Relaxed structures: Pna21 CdP2(100) on Pnna BiTaO4(010)

1 cell of CdP2(100) on 1 of BiTaO4(010), with [001] along [001]; the film is strained by +4.3% and −4.0% in the plane and +0.0% along its normal. The learned potential PET-MAD placed the film on the substrate, for up to three pairs of terminations. DFT then relaxed up to 6 Å on each side of the interface, with the rest of the substrate held and the rest of the film rigid, and the same atoms of each slab alone.

The interface (8 Bi, 8 Cd, 32 O, 16 P and 8 Ta atoms), relaxed in r2SCAN+rVV10:
72
Lattice="4.963 0 0 0 5.6338 0 0 0 56" pbc="T T F"
Bi 3.577 4.12 7.228
O 4.352 2.3 7.812
O 0.301 4.998 7.954
O 2.577 3.676 9.036
O 2.445 0.697 9.06
Ta 3.711 1.939 9.613
Ta 1.134 4.866 9.696
O 0.056 3.455 10.327
O 4.94 0.692 10.375
O 2.872 2.343 11.38
O 2.021 5.131 11.48
Bi 1.36 1.409 12.577
Bi 3.603 4.225 12.577
O 2.92 0.492 13.72
O 2.043 3.309 13.72
O 0.035 2.023 14.871
O 4.928 4.84 14.871
Ta 3.722 0.765 15.516
Ta 1.241 3.582 15.516
O 2.446 2.023 16.161
O 2.517 4.84 16.161
O 4.525 0.492 17.311
O 0.438 3.309 17.311
Bi 1.121 1.409 18.455
Bi 3.842 4.225 18.455
O 4.525 2.325 19.598
O 0.438 5.142 19.598
O 2.446 0.793 20.748
O 2.517 3.61 20.748
Ta 3.722 2.052 21.393
Ta 1.241 4.869 21.393
O 0.035 0.793 22.038
O 4.928 3.61 22.038
O 2.92 2.325 23.189
O 2.043 5.142 23.189
Bi 1.36 1.409 24.332
Bi 3.603 4.225 24.332
O 2.936 0.494 25.458
O 2.062 3.301 25.52
O 0.137 1.873 26.643
O 4.758 4.64 26.639
Ta 3.817 0.645 27.264
Ta 1.237 3.563 27.308
O 2.562 2.05 27.904
O 2.28 4.997 27.87
O 4.465 0.422 29.07
O 0.558 3.134 29.106
Bi 1.557 1.341 29.709
Cd 4.628 4.557 30.675
P 2.844 3.04 31.473
P 4.012 1.487 32.448
P 1.36 4.096 32.671
P 0.438 2.494 33.823
Cd 2.178 0.561 34.042
Cd 4.561 3.367 36.045
P 2.864 5.315 36.337
P 3.855 1.25 37.443
P 1.37 4.37 37.644
P 0.382 0.304 38.755
Cd 2.079 2.256 39.041
Cd 4.561 5.062 41.012
P 2.86 3.118 41.3
P 3.856 1.548 42.401
P 1.375 4.063 42.612
P 0.379 2.493 43.713
Cd 2.082 0.544 44
Cd 4.55 3.397 45.938
P 2.832 5.271 46.237
P 3.908 1.207 47.265
P 1.303 4.444 47.602
Cd 1.884 2.147 48.47
P 0.205 0.247 48.815

The strained slab of Pna21 CdP2(100) alone (8 Cd and 16 P atoms), relaxed in r2SCAN+rVV10:
24
Lattice="4.963 0 0 0 5.6338 0 0 0 30.72" pbc="T T F"
P 2.688 3.036 6.543
Cd 4.346 4.946 6.88
P 3.785 1.607 7.768
P 1.421 4.014 8.087
P 0.343 2.456 9.134
Cd 2.07 0.57 9.423
Cd 4.553 3.364 11.38
P 2.856 5.312 11.672
P 3.847 1.247 12.778
P 1.362 4.367 12.979
P 0.374 0.301 14.09
Cd 2.071 2.253 14.375
Cd 4.553 5.06 16.346
P 2.852 3.115 16.634
P 3.848 1.545 17.736
P 1.367 4.06 17.947
P 0.371 2.49 19.048
Cd 2.074 0.542 19.334
Cd 4.542 3.394 21.273
P 2.824 5.269 21.572
P 3.9 1.205 22.599
P 1.295 4.441 22.936
Cd 1.876 2.144 23.805
P 0.197 0.245 24.149
